Relaxed structures from a DFT study of NMe3 adsorbed on bare cubic TaN(100), distorted

They can include metastable forms and reference structures, such as a clean host or a free molecule. Learned potentials proposed many of the starting structures, and made any amorphous part.

A slab (C3H9N49Ta48), relaxed in r2SCAN+rVV10 with the first 32 atoms held:
109
Lattice="12.4087 0 0 0 12.4087 0 0 0 26" pbc="T T F"
N 0 0 5
N 3.102 0 5
N 6.204 0 5
N 9.306 0 5
Ta 1.551 1.551 5
Ta 4.653 1.551 5
Ta 7.755 1.551 5
Ta 10.858 1.551 5
N 0 3.102 5
N 3.102 3.102 5
N 6.204 3.102 5
N 9.306 3.102 5
Ta 1.551 4.653 5
Ta 4.653 4.653 5
Ta 7.755 4.653 5
Ta 10.858 4.653 5
N 0 6.204 5
N 3.102 6.204 5
N 6.204 6.204 5
N 9.306 6.204 5
Ta 1.551 7.755 5
Ta 4.653 7.755 5
Ta 7.755 7.755 5
Ta 10.858 7.755 5
N 0 9.306 5
N 3.102 9.306 5
N 6.204 9.306 5
N 9.306 9.306 5
Ta 1.551 10.858 5
Ta 4.653 10.858 5
Ta 7.755 10.858 5
Ta 10.858 10.858 5
N 4.591 1.371 7.095
N 10.842 1.374 7.142
N 1.601 1.742 7.099
N 7.769 1.714 7.143
Ta 9.458 3.101 7.111
N 1.595 4.474 7.098
N 7.764 4.471 7.129
N 10.85 4.826 7.146
N 4.659 4.855 7.089
Ta 9.167 6.201 7.122
N 4.647 7.548 7.096
N 10.85 7.581 7.144
N 1.604 7.927 7.113
N 7.772 7.93 7.129
Ta 9.46 9.305 7.115
N 1.604 10.664 7.105
N 7.766 10.678 7.148
N 4.593 11.037 7.107
N 10.851 11.027 7.141
Ta 9.155 12.396 7.115
Ta 2.877 -0.001 7.158
Ta 3.317 3.132 7.168
Ta 6.052 3.103 7.232
Ta 12.321 3.103 7.223
Ta 0.154 6.206 7.188
Ta 2.913 6.196 7.167
Ta 3.312 9.285 7.152
Ta 6.067 9.306 7.209
Ta 12.33 9.302 7.228
Ta 0.144 12.406 7.189
Ta 6.284 12.401 7.219
Ta 6.323 6.193 7.271
Ta 7.633 1.425 9.243
Ta 4.78 1.457 9.209
Ta 1.432 1.63 9.217
Ta 10.988 1.663 9.24
Ta 10.987 4.538 9.243
Ta 1.415 4.573 9.212
Ta 7.673 4.76 9.215
Ta 7.671 7.674 9.221
Ta 1.427 7.841 9.228
Ta 4.739 7.802 9.203
Ta 10.99 7.868 9.244
Ta 10.988 10.741 9.241
Ta 1.441 10.771 9.225
Ta 4.779 10.93 9.229
Ta 7.633 10.963 9.246
N 9.324 3.099 9.349
Ta 4.737 4.621 9.307
N 3.069 6.207 9.325
N 9.303 12.404 9.347
N 3.117 3.079 9.377
N 9.319 6.208 9.36
N 3.139 9.325 9.405
N 9.319 9.309 9.36
N 3.072 12.406 9.355
N 12.386 6.207 9.543
N 12.381 12.404 9.541
N 6.279 3.075 9.555
N 6.251 9.314 9.601
N 6.141 6.235 9.666
N 0.022 3.098 9.931
N 0.021 9.309 9.937
N 6.188 12.404 9.946
N 4.655 4.453 11.744
H 3.459 2.716 11.799
H 5.223 2.425 11.865
H 2.61 4.949 11.895
H 6.738 4.269 12.004
H 3.714 6.331 11.955
H 6.116 5.933 12.109
C 4.406 3.069 12.202
C 3.571 5.301 12.277
C 5.92 4.895 12.369
H 4.372 3.037 13.298
H 3.556 5.252 13.373
H 5.854 4.789 13.458

A slab (C3H9N49Ta48), relaxed in r2SCAN+rVV10 with the first 32 atoms held:
109
Lattice="12.4087 0 0 0 12.4087 0 0 0 26" pbc="T T F"
N 0 0 5
N 3.102 0 5
N 6.204 0 5
N 9.306 0 5
Ta 1.551 1.551 5
Ta 4.653 1.551 5
Ta 7.755 1.551 5
Ta 10.858 1.551 5
N 0 3.102 5
N 3.102 3.102 5
N 6.204 3.102 5
N 9.306 3.102 5
Ta 1.551 4.653 5
Ta 4.653 4.653 5
Ta 7.755 4.653 5
Ta 10.858 4.653 5
N 0 6.204 5
N 3.102 6.204 5
N 6.204 6.204 5
N 9.306 6.204 5
Ta 1.551 7.755 5
Ta 4.653 7.755 5
Ta 7.755 7.755 5
Ta 10.858 7.755 5
N 0 9.306 5
N 3.102 9.306 5
N 6.204 9.306 5
N 9.306 9.306 5
Ta 1.551 10.858 5
Ta 4.653 10.858 5
Ta 7.755 10.858 5
Ta 10.858 10.858 5
N 4.592 1.372 7.101
N 10.836 1.381 7.145
N 1.612 1.748 7.108
N 7.775 1.716 7.135
Ta 9.458 3.117 7.116
N 1.597 4.482 7.109
N 7.758 4.478 7.121
N 10.863 4.831 7.133
N 4.663 4.863 7.097
Ta 9.164 6.191 7.131
N 4.654 7.552 7.107
N 10.846 7.589 7.14
N 1.602 7.934 7.107
N 7.779 7.934 7.122
Ta 3.311 9.289 7.147
Ta 9.465 9.319 7.113
N 1.599 10.671 7.105
N 4.595 11.039 7.107
N 10.859 11.037 7.143
Ta 9.156 12.394 7.117
Ta 0.142 0.008 7.19
Ta 2.88 0.004 7.157
Ta 3.312 3.129 7.157
Ta 6.072 3.105 7.222
Ta 12.332 3.101 7.221
Ta 0.154 6.21 7.19
Ta 2.914 6.207 7.155
Ta 6.065 9.308 7.209
Ta 12.327 9.308 7.229
N 7.762 10.679 7.151
Ta 6.283 12.404 7.223
Ta 6.357 6.194 7.281
Ta 7.629 1.416 9.238
Ta 4.77 1.468 9.22
Ta 1.443 1.64 9.227
Ta 10.999 1.664 9.242
Ta 11.005 4.534 9.23
Ta 1.436 4.571 9.224
Ta 4.709 4.619 9.194
Ta 7.658 7.678 9.206
Ta 1.433 7.832 9.221
Ta 4.729 7.794 9.205
Ta 10.993 7.873 9.242
Ta 10.988 10.748 9.242
Ta 1.442 10.775 9.224
Ta 4.774 10.928 9.227
Ta 7.631 10.963 9.248
N 9.329 3.098 9.33
Ta 7.666 4.764 9.321
N 3.067 6.204 9.345
N 9.331 6.211 9.34
N 9.302 12.404 9.347
N 3.139 3.081 9.419
N 3.137 9.325 9.404
N 9.32 9.31 9.355
N 3.072 12.407 9.356
N 12.386 0.001 9.545
N 12.391 6.205 9.541
N 6.248 3.082 9.55
N 6.243 9.315 9.603
N 6.088 6.227 9.653
N 0.023 3.101 9.944
N 0.023 9.309 9.925
N 6.179 12.407 9.929
N 7.748 4.86 11.748
H 9.015 6.544 11.827
H 8.603 2.939 11.936
H 9.77 4.27 11.91
H 7.264 6.908 11.905
H 6.222 3.436 12.046
H 5.674 5.131 12.004
C 8.055 6.224 12.228
C 8.79 3.957 12.277
C 6.459 4.454 12.348
H 8.092 6.24 13.325
H 8.793 3.988 13.373
H 6.522 4.511 13.441

A slab (C3H9N49Ta48), relaxed in r2SCAN+rVV10 with the first 32 atoms held:
109
Lattice="12.4087 0 0 0 12.4087 0 0 0 26" pbc="T T F"
N 0 0 5
N 3.102 0 5
N 6.204 0 5
N 9.306 0 5
Ta 1.551 1.551 5
Ta 4.653 1.551 5
Ta 7.755 1.551 5
Ta 10.858 1.551 5
N 0 3.102 5
N 3.102 3.102 5
N 6.204 3.102 5
N 9.306 3.102 5
Ta 1.551 4.653 5
Ta 4.653 4.653 5
Ta 7.755 4.653 5
Ta 10.858 4.653 5
N 0 6.204 5
N 3.102 6.204 5
N 6.204 6.204 5
N 9.306 6.204 5
Ta 1.551 7.755 5
Ta 4.653 7.755 5
Ta 7.755 7.755 5
Ta 10.858 7.755 5
N 0 9.306 5
N 3.102 9.306 5
N 6.204 9.306 5
N 9.306 9.306 5
Ta 1.551 10.858 5
Ta 4.653 10.858 5
Ta 7.755 10.858 5
Ta 10.858 10.858 5
N 4.593 1.37 7.095
N 10.843 1.375 7.142
N 1.602 1.742 7.099
N 7.769 1.714 7.144
Ta 9.457 3.102 7.112
N 1.597 4.474 7.098
N 7.764 4.471 7.128
N 10.851 4.825 7.146
N 4.656 4.854 7.09
Ta 9.168 6.2 7.122
N 4.646 7.548 7.095
N 10.85 7.581 7.144
N 1.604 7.928 7.113
N 7.772 7.928 7.129
Ta 9.46 9.305 7.115
N 1.604 10.664 7.105
N 7.766 10.678 7.148
N 4.594 11.036 7.106
N 10.852 11.027 7.141
Ta 9.156 12.397 7.114
Ta 2.878 -0.001 7.158
Ta 3.319 3.13 7.167
Ta 6.052 3.102 7.23
Ta 12.322 3.103 7.224
Ta 0.154 6.206 7.188
Ta 2.912 6.197 7.168
Ta 3.312 9.285 7.153
Ta 6.067 9.305 7.208
Ta 12.33 9.302 7.228
Ta 0.145 12.406 7.19
Ta 6.285 12.401 7.22
Ta 6.32 6.192 7.271
Ta 7.632 1.424 9.243
Ta 4.779 1.455 9.211
Ta 1.432 1.628 9.217
Ta 10.987 1.664 9.24
Ta 10.988 4.539 9.243
Ta 1.415 4.571 9.213
Ta 7.675 4.758 9.214
Ta 7.672 7.673 9.222
Ta 1.428 7.841 9.228
Ta 4.741 7.798 9.202
Ta 10.991 7.868 9.244
Ta 10.987 10.74 9.241
Ta 1.441 10.771 9.225
Ta 4.779 10.929 9.228
Ta 7.633 10.963 9.245
Ta 4.745 4.63 9.309
N 3.07 6.207 9.325
N 9.303 12.404 9.347
N 3.12 3.081 9.37
N 9.324 3.1 9.35
N 9.319 6.207 9.361
N 3.14 9.324 9.403
N 9.319 9.308 9.359
N 3.071 12.406 9.357
N 12.387 6.207 9.544
N 12.38 12.404 9.541
N 6.276 3.073 9.553
N 6.251 9.313 9.598
N 6.148 6.239 9.679
N 0.023 3.098 9.93
N 0.021 9.309 9.936
N 6.188 12.404 9.944
N 4.689 4.486 11.748
H 3.264 2.93 11.839
H 4.968 2.399 11.873
H 2.743 5.291 11.917
H 6.729 4.013 11.973
H 4.047 6.484 11.977
H 6.346 5.751 12.077
C 4.257 3.155 12.222
C 6.015 4.75 12.347
C 3.748 5.484 12.295
H 4.246 3.133 13.318
H 5.955 4.662 13.438
H 3.74 5.435 13.39

A slab (C3H9N49Ta48), relaxed in rev-vdW-DF2 with the first 32 atoms held:
109
Lattice="12.4534 0 0 0 12.4534 0 0 0 26.0936" pbc="T T F"
N 0 0 5.018
N 3.113 0 5.018
N 6.226 0 5.018
N 9.339 0 5.018
Ta 1.557 1.557 5.018
Ta 4.67 1.557 5.018
Ta 7.783 1.557 5.018
Ta 10.897 1.557 5.018
N 0 3.113 5.018
N 3.113 3.113 5.018
N 6.226 3.113 5.018
N 9.339 3.113 5.018
Ta 1.557 4.67 5.018
Ta 4.67 4.67 5.018
Ta 7.783 4.67 5.018
Ta 10.897 4.67 5.018
N 0 6.226 5.018
N 3.113 6.226 5.018
N 6.226 6.226 5.018
N 9.339 6.226 5.018
Ta 1.557 7.783 5.018
Ta 4.67 7.783 5.018
Ta 7.783 7.783 5.018
Ta 10.897 7.783 5.018
N 0 9.339 5.018
N 3.113 9.339 5.018
N 6.226 9.339 5.018
N 9.339 9.339 5.018
Ta 1.557 10.897 5.018
Ta 4.67 10.897 5.018
Ta 7.783 10.897 5.018
Ta 10.897 10.897 5.018
N 4.643 1.379 7.149
N 7.783 4.503 7.138
N 4.668 4.859 7.143
N 1.585 7.958 7.148
N 7.8 7.955 7.147
N 1.576 10.723 7.147
Ta 0.126 0.008 7.236
Ta 2.93 0.003 7.178
N 10.878 1.39 7.168
N 1.588 1.739 7.15
N 7.798 1.725 7.154
Ta 3.287 3.121 7.181
Ta 9.486 3.126 7.164
N 1.58 4.496 7.151
N 10.893 4.844 7.157
Ta 0.132 6.228 7.233
Ta 2.94 6.227 7.175
Ta 9.189 6.215 7.179
N 4.657 7.604 7.155
N 10.885 7.614 7.161
Ta 3.287 9.343 7.171
Ta 6.102 9.343 7.246
Ta 9.494 9.344 7.163
N 7.793 10.725 7.165
N 4.646 11.079 7.155
N 10.894 11.07 7.164
Ta 9.192 12.446 7.162
Ta 6.331 -0.001 7.257
Ta 6.109 3.122 7.26
Ta 12.357 3.112 7.251
Ta 6.362 6.219 7.284
Ta 12.353 9.339 7.257
Ta 4.716 4.626 9.248
Ta 7.7 7.758 9.246
Ta 7.693 1.463 9.265
Ta 1.477 1.585 9.267
Ta 4.745 1.556 9.264
Ta 11.006 1.635 9.277
Ta 1.476 4.637 9.266
Ta 11.017 4.583 9.266
Ta 1.471 7.809 9.263
Ta 4.746 7.833 9.265
Ta 10.997 7.868 9.274
Ta 10.993 10.82 9.276
Ta 1.476 10.87 9.264
Ta 4.753 10.885 9.271
Ta 7.693 10.951 9.274
N 9.35 3.108 9.393
Ta 7.708 4.745 9.36
N 3.085 6.229 9.409
N 9.357 6.237 9.398
N 9.343 9.345 9.43
N 9.342 12.448 9.411
N 3.087 12.45 9.421
N 3.135 3.102 9.474
N 3.135 9.347 9.457
N 12.432 -0.001 9.616
N 6.261 3.095 9.613
N 6.145 6.248 9.645
N 12.435 6.227 9.609
N 6.259 9.348 9.685
N 6.181 12.447 9.741
N 0.038 3.109 9.814
N 0.033 9.343 9.793
N 7.769 4.839 11.809
H 9.126 6.467 11.906
H 8.519 2.864 12.017
H 9.767 4.138 11.981
H 5.695 5.209 12.037
H 7.385 6.92 11.952
H 6.168 3.479 12.096
C 8.137 6.191 12.294
C 8.763 3.882 12.351
C 6.45 4.495 12.396
H 8.155 6.207 13.399
H 8.762 3.92 13.455
H 6.502 4.555 13.499

A slab (C3H9N49Ta48), relaxed in vdW-DF2 with the first 32 atoms held:
109
Lattice="12.7711 0 0 0 12.7711 0 0 0 26.7592" pbc="T T F"
N 0 0 5.146
N 3.193 0 5.146
N 6.385 0 5.146
N 9.578 0 5.146
Ta 1.596 1.596 5.146
Ta 4.789 1.596 5.146
Ta 7.981 1.596 5.146
Ta 11.175 1.596 5.146
N 0 3.193 5.146
N 3.193 3.193 5.146
N 6.385 3.193 5.146
N 9.578 3.193 5.146
Ta 1.596 4.789 5.146
Ta 4.789 4.789 5.146
Ta 7.981 4.789 5.146
Ta 11.175 4.789 5.146
N 0 6.385 5.146
N 3.193 6.385 5.146
N 6.385 6.385 5.146
N 9.578 6.385 5.146
Ta 1.596 7.981 5.146
Ta 4.789 7.981 5.146
Ta 7.981 7.981 5.146
Ta 11.175 7.981 5.146
N 0 9.578 5.146
N 3.193 9.578 5.146
N 6.385 9.578 5.146
N 9.578 9.578 5.146
Ta 1.596 11.175 5.146
Ta 4.789 11.175 5.146
Ta 7.981 11.175 5.146
Ta 11.175 11.175 5.146
N 4.728 1.385 7.316
N 11.116 1.514 7.349
N 8.032 1.706 7.346
N 1.673 1.799 7.324
Ta 9.624 3.356 7.341
N 1.657 4.622 7.332
N 4.75 4.963 7.329
N 4.734 7.775 7.309
N 8.037 8.072 7.345
N 1.66 8.19 7.325
Ta 9.66 9.696 7.33
N 1.647 11.009 7.336
N 4.74 11.338 7.332
Ta 9.499 12.651 7.328
Ta 0.18 0.034 7.404
Ta 2.956 0.012 7.375
Ta 3.443 3.183 7.377
Ta 6.206 3.164 7.42
N 7.861 4.658 7.367
N 11.283 4.94 7.369
Ta 9.511 6.241 7.355
Ta 0.189 6.418 7.399
Ta 2.959 6.402 7.376
N 11.128 7.874 7.352
Ta 6.209 9.544 7.412
Ta 3.434 9.564 7.377
N 7.904 11.003 7.396
N 11.256 11.343 7.386
Ta 12.742 3.198 7.505
Ta 6.446 6.367 7.529
Ta 12.721 9.594 7.508
Ta 6.436 12.751 7.505
Ta 7.831 1.427 9.534
Ta 4.93 1.472 9.542
Ta 1.448 1.719 9.549
Ta 11.321 1.753 9.53
Ta 1.466 4.68 9.55
Ta 4.937 4.892 9.539
Ta 7.846 7.848 9.526
Ta 4.925 7.887 9.541
Ta 1.444 8.111 9.548
Ta 11.318 8.134 9.542
N 9.543 0.001 9.599
N 3.212 3.19 9.595
N 9.613 3.208 9.588
Ta 11.351 4.655 9.553
N 3.189 6.382 9.587
N 9.575 6.406 9.61
N 3.202 9.589 9.598
N 9.61 9.582 9.603
Ta 11.32 11.033 9.574
Ta 1.454 11.072 9.552
Ta 4.935 11.284 9.554
Ta 7.834 11.313 9.579
N 3.179 12.765 9.593
Ta 7.873 4.923 9.68
N 12.731 0.017 9.789
N 6.422 3.177 9.791
N 12.752 6.401 9.791
N 6.423 9.572 9.805
N 6.365 -0.001 10.303
N 0.024 3.197 10.302
N 6.321 6.435 10.263
N 0.017 9.585 10.298
N 8.084 4.802 12.25
H 8.618 2.739 12.309
H 9.994 3.855 12.301
H 9.615 6.276 12.368
H 6.327 3.628 12.503
H 7.963 6.906 12.541
H 6.074 5.385 12.628
C 8.991 3.69 12.689
C 8.634 6.087 12.799
C 6.74 4.563 12.88
H 9.031 3.65 13.784
H 8.718 6.025 13.891
H 6.844 4.5 13.97
